Relaxed structures from a DFT study of Al on Ga's site at the coherent twin boundary on (111) in GaAs (F-43m); a rotation twin

They can include metastable forms, forms that only their symmetry keeps from distorting, and reference structures, such as a clean host or a free molecule. Many lattices were held, and may come from another functional. Learned potentials proposed many of the starting structures, and made any amorphous part.

A periodic cell with the fault and no guest (GaAs), relaxed in r2SCAN:
{"group": "P6_3mc", "cell": {"a": 4.011, "c": 32.775}, "sites": [["As", "2a", 0, 0, 0.1743], ["As", "2a", 0, 0, 0.3747], ["As", "2b", "1/3", "2/3", 0.2748], ["As", "2b", "1/3", "2/3", 0.5745], ["As", "2b", "1/3", "2/3", 0.9746], ["Ga", "2a", 0, 0, 0.0994], ["Ga", "2a", 0, 0, 0.2998], ["Ga", "2b", "1/3", "2/3", 0.1995], ["Ga", "2b", "1/3", "2/3", 0.4995], ["Ga", "2b", "1/3", "2/3", 0.8996]]}

A periodic cell with the fault and a point defect at one site (1 Al, 120 As and 119 Ga atoms), relaxed in r2SCAN:
240
Lattice="12.0318 -6.9465 0 0 13.8931 0 0 0 32.7749" pbc="T T T"
As 6.016 -3.471 2.442
As 10.026 -3.471 2.44
As 0 0.003 2.442
As 4.01 0.003 2.441
As 8.021 0.002 2.441
As 2.004 3.475 2.442
As 6.017 3.476 2.44
As 10.027 3.476 2.441
As 0 6.949 2.441
As 4.011 6.949 2.441
As 8.021 6.949 2.441
As 2.005 10.421 2.44
Ga 8.022 -4.629 3.259
Ga 12.03 -4.628 3.26
Ga 2.006 -1.158 3.259
Ga 6.016 -1.155 3.259
Ga 10.027 -1.155 3.259
Ga 4.013 2.32 3.259
Ga 8.022 2.318 3.259
Ga 2.006 5.791 3.259
Ga 6.016 5.791 3.259
Ga 10.027 5.791 3.259
Ga 0 9.264 3.259
Ga 4.011 9.265 3.259
As 8.022 -4.629 5.713
As 2.007 -1.154 5.714
As 6.017 -1.157 5.713
As 10.028 -1.156 5.713
As 0.005 2.314 5.715
As 4.01 2.315 5.714
As 8.024 2.316 5.713
As 2.007 5.789 5.713
As 6.019 5.79 5.714
As 10.029 5.79 5.713
As 0.002 9.261 5.713
As 4.013 9.262 5.713
Ga 10.027 -5.786 6.535
Ga 4.012 -2.316 6.535
Ga 8.023 -2.314 6.536
Al 2.009 1.159 6.54
Ga 6.019 1.16 6.536
Ga 10.029 1.159 6.537
Ga 0 4.633 6.536
Ga 4.015 4.633 6.536
Ga 8.024 4.632 6.537
Ga 2.008 8.105 6.537
Ga 6.018 8.105 6.537
Ga 0.003 11.576 6.537
As 10.03 -5.789 9.005
As 4.013 -2.317 9.005
As 8.024 -2.317 9.005
As 2.009 1.157 9.005
As 6.019 1.156 9.005
As 10.029 1.156 9.006
As 0.003 4.629 9.006
As 4.015 4.63 9.005
As 8.025 4.629 9.006
As 2.008 8.103 9.006
As 6.019 8.103 9.006
As 0.004 11.576 9.006
Ga 8.024 -4.632 9.826
Ga 2.008 -1.159 9.829
Ga 6.018 -1.16 9.825
Ga 10.029 -1.16 9.826
Ga 0.004 2.314 9.83
Ga 4.014 2.314 9.829
Ga 8.024 2.314 9.826
Ga 2.008 5.787 9.825
Ga 6.019 5.787 9.826
Ga 10.03 5.788 9.825
Ga 0.003 9.26 9.827
Ga 4.013 9.261 9.826
As 8.025 -4.634 12.28
As 2.009 -1.161 12.282
As 6.02 -1.161 12.28
As 10.03 -1.16 12.28
As 0.004 2.313 12.282
As 4.015 2.313 12.282
As 8.025 2.313 12.28
As 2.009 5.786 12.279
As 6.019 5.786 12.281
As 10.03 5.786 12.279
As 0.004 9.259 12.281
As 4.014 9.259 12.28
Ga 6.019 -3.476 13.099
Ga 10.03 -3.476 13.098
Ga 4.015 -0.003 13.099
Ga 8.025 -0.003 13.098
Ga 2.009 3.471 13.099
Ga 6.02 3.471 13.099
Ga 10.03 3.471 13.098
Ga 0.003 6.944 13.099
Ga 4.014 6.944 13.098
Ga 8.025 6.944 13.098
Ga 2.009 10.416 13.099
Ga 0.003 13.89 13.099
As 10.029 -3.476 15.554
As 4.013 -0.003 15.554
As 8.024 -0.003 15.554
As 2.008 3.47 15.554
As 6.018 3.47 15.555
As 10.029 3.47 15.554
As 0.002 6.943 15.554
As 4.013 6.943 15.554
As 8.024 6.943 15.554
As 2.008 10.416 15.554
As 6.018 10.417 15.555
As 0.002 13.89 15.554
Ga 8.023 -2.319 16.373
Ga 2.007 1.154 16.372
Ga 6.018 1.154 16.373
Ga 10.029 1.154 16.373
Ga 0.002 4.628 16.373
Ga 4.013 4.628 16.373
Ga 8.023 4.628 16.373
Ga 2.007 8.101 16.373
Ga 6.018 8.101 16.372
Ga 10.029 8.101 16.372
Ga 0.002 11.574 16.373
Ga 4.013 11.574 16.373
As 8.021 -2.318 18.829
As 2.006 1.155 18.828
As 6.016 1.155 18.829
As 10.026 1.156 18.829
As 0 4.629 18.828
As 4.011 4.629 18.829
As 8.021 4.629 18.829
As 2.006 8.102 18.829
As 6.016 8.102 18.828
As 10.026 8.102 18.828
As 0 11.575 18.828
As 4.011 11.575 18.829
Ga 6.016 -1.161 19.647
Ga 10.026 -1.16 19.647
Ga 0 2.313 19.646
Ga 4.01 2.313 19.646
Ga 8.021 2.313 19.647
Ga 2.005 5.786 19.647
Ga 6.015 5.786 19.647
Ga 10.026 5.786 19.646
Ga 0 9.259 19.647
Ga 4.011 9.26 19.647
Ga 8.021 9.26 19.647
Ga 2.005 12.733 19.646
As 12.03 -4.632 22.1
As 6.014 -1.159 22.101
As 10.025 -1.158 22.101
As 4.009 2.315 22.101
As 8.019 2.315 22.101
As 12.03 2.315 22.101
As 2.003 5.788 22.101
As 6.014 5.788 22.101
As 10.025 5.788 22.101
As 4.009 9.261 22.101
As 8.019 9.261 22.101
As 2.003 12.734 22.1
Ga 10.024 -3.474 22.924
Ga 4.008 -0.001 22.924
Ga 8.019 -0.001 22.925
Ga 12.03 -0.001 22.925
Ga 2.003 3.472 22.924
Ga 6.014 3.472 22.925
Ga 10.024 3.472 22.925
Ga 4.008 6.946 22.925
Ga 8.019 6.945 22.925
Ga 12.029 6.946 22.925
Ga 2.003 10.419 22.925
Ga 6.014 10.419 22.925
As 12.029 -6.945 25.393
As 6.013 -3.472 25.394
As 10.024 -3.472 25.393
As 4.008 0.001 25.393
As 8.019 0.001 25.394
As 12.029 0.001 25.394
As 2.003 3.475 25.393
As 6.013 3.475 25.394
As 10.024 3.474 25.394
As 4.008 6.948 25.394
As 8.019 6.948 25.393
As 2.003 10.421 25.394
Ga 8.019 -4.629 26.214
Ga 12.03 -4.63 26.214
Ga 2.003 -1.156 26.214
Ga 6.014 -1.156 26.214
Ga 10.024 -1.156 26.214
Ga 4.008 2.317 26.214
Ga 8.019 2.317 26.214
Ga 12.03 2.317 26.214
Ga 2.003 5.79 26.214
Ga 6.014 5.79 26.214
Ga 10.024 5.79 26.214
Ga 4.008 9.264 26.214
As 8.018 -4.629 28.668
As 12.029 -4.628 28.668
As 2.002 -1.155 28.668
As 6.013 -1.155 28.668
As 10.023 -1.155 28.668
As 4.007 2.318 28.668
As 8.018 2.318 28.668
As 12.029 2.318 28.668
As 2.002 5.791 28.668
As 6.013 5.791 28.668
As 10.023 5.791 28.668
As 4.007 9.264 28.668
Ga 10.024 -5.786 29.486
Ga 4.008 -2.313 29.486
Ga 8.018 -2.313 29.486
Ga 12.029 -2.313 29.486
Ga 2.002 1.16 29.486
Ga 6.013 1.161 29.486
Ga 10.024 1.16 29.486
Ga 4.008 4.634 29.486
Ga 8.018 4.634 29.486
Ga 12.029 4.634 29.486
Ga 2.002 8.107 29.486
Ga 6.013 8.107 29.486
As 10.025 -5.786 31.942
As 4.009 -2.312 31.942
As 8.019 -2.313 31.941
As 12.03 -2.313 31.942
As 2.004 1.161 31.942
As 6.014 1.161 31.941
As 10.025 1.161 31.942
As 4.009 4.634 31.941
As 8.019 4.634 31.942
As 12.03 4.634 31.941
As 2.003 8.107 31.942
As 6.014 8.107 31.942
Ga 12.03 -6.943 32.761
Ga 6.015 -3.47 32.761
Ga 10.025 -3.47 32.76
Ga 4.01 0.003 32.761
Ga 8.02 0.003 32.76
Ga 12.03 0.003 32.761
Ga 2.004 3.477 32.761
Ga 6.015 3.476 32.76
Ga 10.025 3.477 32.76
Ga 4.009 6.95 32.76
Ga 8.02 6.95 32.76
Ga 2.004 10.423 32.759

A periodic cell with the fault and a point defect at one site (1 Al, 120 As and 119 Ga atoms), relaxed in r2SCAN:
240
Lattice="12.0318 -6.9465 0 0 13.8931 0 0 0 32.7749" pbc="T T T"
As 6.018 -3.473 2.441
As 10.028 -3.474 2.441
As 0.002 0 2.442
As 4.013 0 2.441
As 8.023 0 2.441
As 2.007 3.473 2.441
As 6.018 3.473 2.441
As 10.028 3.473 2.441
As 0.002 6.946 2.441
As 4.012 6.946 2.441
As 8.023 6.946 2.441
As 2.007 10.42 2.441
Ga 8.023 -4.631 3.259
Ga 2.008 -1.158 3.259
Ga 6.018 -1.158 3.259
Ga 10.029 -1.158 3.259
Ga 0.002 2.315 3.259
Ga 4.013 2.316 3.259
Ga 8.023 2.315 3.259
Ga 2.007 5.789 3.259
Ga 6.018 5.788 3.259
Ga 10.029 5.789 3.259
Ga 0.002 9.262 3.259
Ga 4.013 9.262 3.259
As 8.023 -4.631 5.713
As 2.007 -1.158 5.713
As 6.018 -1.158 5.714
As 10.028 -1.158 5.713
As 0.001 2.316 5.713
As 4.012 2.315 5.713
As 8.023 2.315 5.714
As 2.007 5.789 5.713
As 6.018 5.789 5.714
As 10.028 5.789 5.713
As 0.002 9.262 5.713
As 4.012 9.262 5.714
Ga 10.029 -5.789 6.537
Ga 4.013 -2.316 6.538
Ga 8.023 -2.316 6.537
Ga 2.006 1.157 6.537
Ga 6.019 1.157 6.537
Ga 10.029 1.158 6.537
Ga 0.002 4.631 6.538
Ga 4.013 4.633 6.537
Ga 8.023 4.631 6.538
Ga 2.007 8.104 6.537
Ga 6.018 8.105 6.537
Ga 0.002 11.578 6.537
As 10.026 -5.789 9.006
As 4.011 -2.316 9.007
As 8.023 -2.317 9.006
As 2.006 1.157 9.006
As 6.016 1.158 9.006
As 10.028 1.157 9.006
As 0.002 4.631 9.007
As 4.011 4.63 9.006
As 8.021 4.63 9.006
As 2.005 8.105 9.006
As 6.017 8.105 9.006
As 0 11.576 9.006
Ga 8.021 -4.631 9.827
Ga 12.03 -4.633 9.826
Ga 6.018 -1.159 9.826
Ga 10.027 -1.158 9.827
Al 4.011 2.315 9.821
Ga 8.023 2.314 9.826
Ga 2.007 5.791 9.825
Ga 6.016 5.79 9.826
Ga 10.026 5.788 9.827
Ga 0 9.262 9.827
Ga 4.011 9.262 9.826
Ga 2.003 12.734 9.826
As 8.021 -4.631 12.281
As 2.005 -1.158 12.28
As 6.016 -1.157 12.28
As 10.027 -1.158 12.28
As 0 2.315 12.28
As 4.011 2.315 12.275
As 8.02 2.315 12.28
As 2.005 5.788 12.28
As 6.016 5.789 12.28
As 10.026 5.789 12.28
As 0 9.262 12.281
As 4.01 9.262 12.281
Ga 6.015 -3.473 13.099
Ga 10.026 -3.474 13.098
Ga 0 0 13.099
Ga 4.01 0.001 13.099
Ga 8.021 0 13.098
Ga 2.006 3.472 13.099
Ga 6.015 3.473 13.1
Ga 10.026 3.473 13.098
Ga 0 6.946 13.099
Ga 4.01 6.946 13.098
Ga 8.02 6.946 13.099
Ga 2.005 10.42 13.098
As 12.03 -6.946 15.554
As 6.014 -3.474 15.554
As 10.025 -3.473 15.554
As 4.009 0 15.554
As 8.02 0 15.554
As 12.03 0 15.554
As 2.003 3.474 15.554
As 6.015 3.473 15.555
As 10.025 3.473 15.554
As 4.009 6.947 15.554
As 8.02 6.946 15.554
As 2.004 10.42 15.554
Ga 10.025 -5.789 16.373
Ga 4.009 -2.316 16.373
Ga 8.019 -2.316 16.373
Ga 12.03 -2.315 16.373
Ga 2.004 1.158 16.372
Ga 6.014 1.157 16.373
Ga 10.025 1.158 16.373
Ga 4.009 4.631 16.372
Ga 8.02 4.631 16.373
Ga 12.03 4.631 16.373
Ga 2.003 8.104 16.373
Ga 6.014 8.104 16.373
As 10.024 -5.789 18.829
As 4.008 -2.315 18.828
As 8.02 -2.316 18.828
As 12.03 -2.316 18.828
As 2.003 1.158 18.828
As 6.014 1.157 18.829
As 10.025 1.158 18.828
As 4.008 4.631 18.828
As 8.019 4.631 18.829
As 12.03 4.631 18.828
As 2.004 8.104 18.828
As 6.014 8.104 18.828
Ga 12.03 -4.631 19.646
Ga 2.003 -1.158 19.646
Ga 6.014 -1.158 19.646
Ga 10.025 -1.158 19.646
Ga 4.009 2.315 19.646
Ga 8.019 2.315 19.646
Ga 12.03 2.315 19.646
Ga 2.003 5.789 19.646
Ga 6.014 5.788 19.646
Ga 10.024 5.789 19.647
Ga 4.009 9.262 19.647
Ga 8.019 9.262 19.646
As 8.019 -4.631 22.101
As 12.03 -4.631 22.101
As 2.003 -1.158 22.101
As 6.014 -1.158 22.101
As 10.025 -1.158 22.101
As 4.009 2.315 22.101
As 8.019 2.315 22.101
As 12.03 2.315 22.101
As 2.003 5.789 22.101
As 6.014 5.789 22.101
As 10.025 5.789 22.101
As 4.009 9.262 22.101
Ga 10.024 -3.474 22.925
Ga 4.009 0 22.924
Ga 8.019 -0.001 22.924
Ga 12.03 0 22.925
Ga 2.003 3.473 22.925
Ga 6.014 3.473 22.925
Ga 10.024 3.473 22.925
Ga 4.009 6.946 22.925
Ga 8.019 6.946 22.925
Ga 12.03 6.946 22.925
Ga 2.003 10.419 22.925
Ga 6.014 10.419 22.925
As 6.015 -3.473 25.394
As 10.026 -3.473 25.393
As -0.001 0 25.394
As 4.01 0 25.393
As 8.021 0 25.393
As 2.005 3.473 25.394
As 6.015 3.473 25.394
As 10.026 3.473 25.393
As -0.001 6.947 25.394
As 4.01 6.947 25.394
As 8.021 6.946 25.394
As 2.005 10.42 25.394
Ga 8.021 -4.631 26.214
Ga 2.005 -1.157 26.214
Ga 6.016 -1.158 26.214
Ga 10.026 -1.158 26.214
Ga 0 2.316 26.214
Ga 4.011 2.316 26.214
Ga 8.021 2.316 26.214
Ga 2.005 5.789 26.214
Ga 6.016 5.789 26.214
Ga 10.026 5.789 26.214
Ga 0 9.262 26.214
Ga 4.011 9.262 26.214
As 8.022 -4.631 28.668
As 2.006 -1.158 28.668
As 6.016 -1.158 28.668
As 10.027 -1.158 28.668
As 0 2.315 28.668
As 4.011 2.315 28.668
As 8.022 2.315 28.668
As 2.006 5.788 28.668
As 6.016 5.789 28.668
As 10.027 5.788 28.668
As 0 9.262 28.668
As 4.011 9.262 28.668
Ga 10.027 -5.789 29.486
Ga 4.011 -2.316 29.486
Ga 8.022 -2.316 29.486
Ga 2.006 1.158 29.486
Ga 6.017 1.158 29.486
Ga 10.027 1.158 29.486
Ga 0.001 4.631 29.486
Ga 4.011 4.631 29.486
Ga 8.022 4.631 29.486
Ga 2.006 8.104 29.486
Ga 6.017 8.104 29.486
Ga 0.001 11.578 29.486
As 10.028 -5.789 31.942
As 4.012 -2.316 31.942
As 8.023 -2.316 31.942
As 2.007 1.157 31.942
As 6.017 1.158 31.942
As 10.028 1.158 31.942
As 0.001 4.631 31.942
As 4.012 4.631 31.942
As 8.023 4.631 31.942
As 2.007 8.104 31.942
As 6.017 8.104 31.942
As 0.002 11.577 31.942
Ga 6.018 -3.473 32.761
Ga 10.028 -3.473 32.76
Ga 0.002 0 32.761
Ga 4.013 0 32.76
Ga 8.023 0 32.76
Ga 2.007 3.473 32.76
Ga 6.018 3.473 32.76
Ga 10.028 3.473 32.76
Ga 0.002 6.946 32.761
Ga 4.012 6.946 32.76
Ga 8.023 6.946 32.76
Ga 2.007 10.42 32.76

A periodic cell with the fault and a point defect at one site (1 Al, 120 As and 119 Ga atoms), relaxed in r2SCAN:
240
Lattice="12.0318 -6.9465 0 0 13.8931 0 0 0 32.7749" pbc="T T T"
As 6.018 -3.474 2.442
As 10.027 -3.473 2.441
As 0.001 0 2.441
As 4.011 0.003 2.442
As 8.022 0 2.441
As 2.008 3.472 2.442
As 6.015 3.473 2.442
As 10.029 3.474 2.44
As 0 6.947 2.441
As 4.012 6.947 2.441
As 8.023 6.947 2.44
As 2.006 10.418 2.441
Ga 8.023 -4.631 3.259
Ga 2.007 -1.16 3.258
Ga 6.017 -1.159 3.257
Ga 10.028 -1.157 3.259
Ga 0 2.317 3.258
Al 4.012 2.317 3.261
Ga 8.024 2.318 3.257
Ga 2.005 5.79 3.258
Ga 6.019 5.79 3.258
Ga 10.028 5.789 3.258
Ga 0.001 9.262 3.259
Ga 4.012 9.262 3.258
As 8.025 -4.63 5.713
As 2.01 -1.157 5.713
As 6.019 -1.157 5.712
As 10.03 -1.157 5.713
As 0.004 2.316 5.713
As 4.014 2.316 5.712
As 8.025 2.316 5.712
As 2.009 5.789 5.713
As 6.019 5.789 5.713
As 10.03 5.789 5.713
As 0.004 9.263 5.713
As 4.014 9.262 5.713
Ga 10.031 -5.788 6.537
Ga 4.015 -2.315 6.537
Ga 8.025 -2.314 6.537
Ga 2.009 1.159 6.54
Ga 6.02 1.159 6.539
Ga 10.03 1.159 6.537
Ga 0.004 4.632 6.537
Ga 4.015 4.631 6.539
Ga 8.025 4.632 6.537
Ga 2.009 8.105 6.537
Ga 6.02 8.105 6.537
Ga 0.004 11.579 6.537
As 10.031 -5.788 9.006
As 4.015 -2.315 9.006
As 8.026 -2.315 9.006
As 2.009 1.158 9.007
As 6.021 1.158 9.007
As 10.031 1.158 9.006
As 0.005 4.631 9.006
As 4.015 4.632 9.007
As 8.026 4.631 9.006
As 2.01 8.105 9.006
As 6.021 8.105 9.006
As 0.004 11.578 9.006
Ga 8.025 -4.631 9.826
Ga 2.009 -1.158 9.826
Ga 6.02 -1.158 9.826
Ga 10.031 -1.158 9.826
Ga 0.004 2.316 9.826
Ga 4.015 2.316 9.826
Ga 8.026 2.316 9.826
Ga 2.009 5.789 9.826
Ga 6.02 5.789 9.827
Ga 10.03 5.789 9.826
Ga 0.004 9.262 9.826
Ga 4.015 9.262 9.826
As 8.026 -4.631 12.28
As 2.01 -1.157 12.28
As 6.02 -1.158 12.28
As 10.031 -1.157 12.28
As 0.004 2.316 12.28
As 4.015 2.316 12.28
As 8.025 2.316 12.28
As 2.01 5.789 12.28
As 6.02 5.789 12.28
As 10.031 5.789 12.28
As 0.004 9.263 12.28
As 4.015 9.263 12.28
Ga 6.02 -3.473 13.099
Ga 10.031 -3.473 13.098
Ga 0.004 0 13.098
Ga 4.015 0 13.098
Ga 8.025 0 13.098
Ga 2.009 3.473 13.098
Ga 6.02 3.473 13.098
Ga 10.03 3.473 13.098
Ga 0.004 6.947 13.099
Ga 4.014 6.947 13.098
Ga 8.025 6.947 13.098
Ga 2.009 10.42 13.098
As 6.018 -3.473 15.555
As 10.029 -3.473 15.554
As 0.002 0 15.554
As 4.013 0 15.553
As 8.023 0 15.554
As 2.007 3.473 15.553
As 6.018 3.473 15.554
As 10.028 3.473 15.554
As 0.002 6.947 15.555
As 4.013 6.947 15.554
As 8.023 6.947 15.554
As 2.007 10.42 15.554
Ga 10.028 -5.789 16.372
Ga 4.012 -2.315 16.372
Ga 8.023 -2.316 16.373
Ga 2.007 1.158 16.372
Ga 6.018 1.158 16.372
Ga 10.028 1.158 16.373
Ga 0.002 4.631 16.372
Ga 4.012 4.631 16.372
Ga 8.023 4.631 16.372
Ga 2.007 8.104 16.373
Ga 6.017 8.104 16.373
Ga 0.002 11.578 16.372
As 10.025 -5.789 18.828
As 4.01 -2.316 18.828
As 8.021 -2.316 18.828
As 2.004 1.157 18.827
As 6.015 1.157 18.828
As 10.025 1.157 18.828
As -0.001 4.631 18.828
As 4.01 4.631 18.828
As 8.02 4.631 18.828
As 2.005 8.104 18.828
As 6.015 8.104 18.828
As -0.001 11.577 18.828
Ga 8.02 -4.631 19.646
Ga 12.031 -4.632 19.646
Ga 2.004 -1.158 19.646
Ga 6.015 -1.158 19.646
Ga 10.026 -1.158 19.646
Ga 4.009 2.315 19.646
Ga 8.02 2.315 19.646
Ga 12.03 2.315 19.646
Ga 2.004 5.788 19.646
Ga 6.014 5.788 19.646
Ga 10.025 5.788 19.646
Ga 4.01 9.262 19.647
As 12.029 -4.632 22.1
As 6.013 -1.158 22.1
As 10.023 -1.158 22.1
As 4.008 2.315 22.1
As 8.018 2.315 22.1
As 12.029 2.315 22.101
As 2.002 5.788 22.1
As 6.013 5.788 22.1
As 10.023 5.788 22.1
As 4.007 9.262 22.101
As 8.018 9.262 22.101
As 2.002 12.735 22.1
Ga 10.023 -3.474 22.924
Ga 4.007 -0.001 22.924
Ga 8.018 -0.001 22.924
Ga 12.028 -0.001 22.925
Ga 2.002 3.473 22.924
Ga 6.012 3.473 22.924
Ga 10.023 3.473 22.924
Ga 4.007 6.946 22.924
Ga 8.017 6.946 22.924
Ga 12.028 6.946 22.924
Ga 2.002 10.419 22.924
Ga 6.012 10.419 22.925
As 10.022 -3.474 25.393
As 4.006 0 25.393
As 8.017 0 25.393
As 12.028 0 25.393
As 2.001 3.473 25.393
As 6.012 3.473 25.393
As 10.022 3.473 25.393
As 4.006 6.946 25.393
As 8.017 6.946 25.393
As 12.028 6.946 25.393
As 2.001 10.42 25.393
As 6.012 10.419 25.394
Ga 12.028 -4.631 26.213
Ga 6.012 -1.158 26.213
Ga 10.023 -1.158 26.213
Ga 4.007 2.315 26.214
Ga 8.017 2.316 26.213
Ga 12.028 2.315 26.213
Ga 2.001 5.789 26.213
Ga 6.012 5.788 26.213
Ga 10.023 5.789 26.213
Ga 4.007 9.262 26.213
Ga 8.017 9.262 26.213
Ga 2.001 12.735 26.213
As 12.028 -4.631 28.667
As 6.012 -1.158 28.667
As 10.022 -1.158 28.667
As 4.007 2.315 28.668
As 8.017 2.315 28.667
As 12.028 2.316 28.668
As 2.002 5.788 28.667
As 6.012 5.788 28.667
As 10.022 5.788 28.667
As 4.007 9.262 28.667
As 8.017 9.262 28.668
As 2.002 12.735 28.667
Ga 8.018 -2.316 29.485
Ga 12.028 -2.315 29.485
Ga 2.002 1.157 29.486
Ga 6.013 1.158 29.486
Ga 10.023 1.158 29.486
Ga 4.007 4.631 29.486
Ga 8.017 4.631 29.485
Ga 12.028 4.631 29.485
Ga 2.002 8.104 29.485
Ga 6.012 8.104 29.485
Ga 10.023 8.104 29.485
Ga 4.007 11.577 29.485
As 10.025 -5.789 31.941
As 4.009 -2.316 31.94
As 8.02 -2.316 31.941
As 12.03 -2.315 31.94
As 2.004 1.158 31.942
As 6.013 1.157 31.942
As 10.025 1.158 31.942
As 4.009 4.631 31.942
As 8.019 4.631 31.941
As 12.03 4.631 31.941
As 2.003 8.104 31.941
As 6.014 8.105 31.941
Ga 12.03 -6.946 32.76
Ga 6.015 -3.473 32.761
Ga 10.025 -3.473 32.76
Ga 4.009 -0.002 32.761
Ga 8.02 0 32.76
Ga 2.002 3.474 32.76
Ga 6.016 3.474 32.761
Ga 10.025 3.473 32.759
Ga -0.001 6.947 32.76
Ga 4.009 6.947 32.76
Ga 8.02 6.947 32.76
Ga 2.004 10.42 32.76
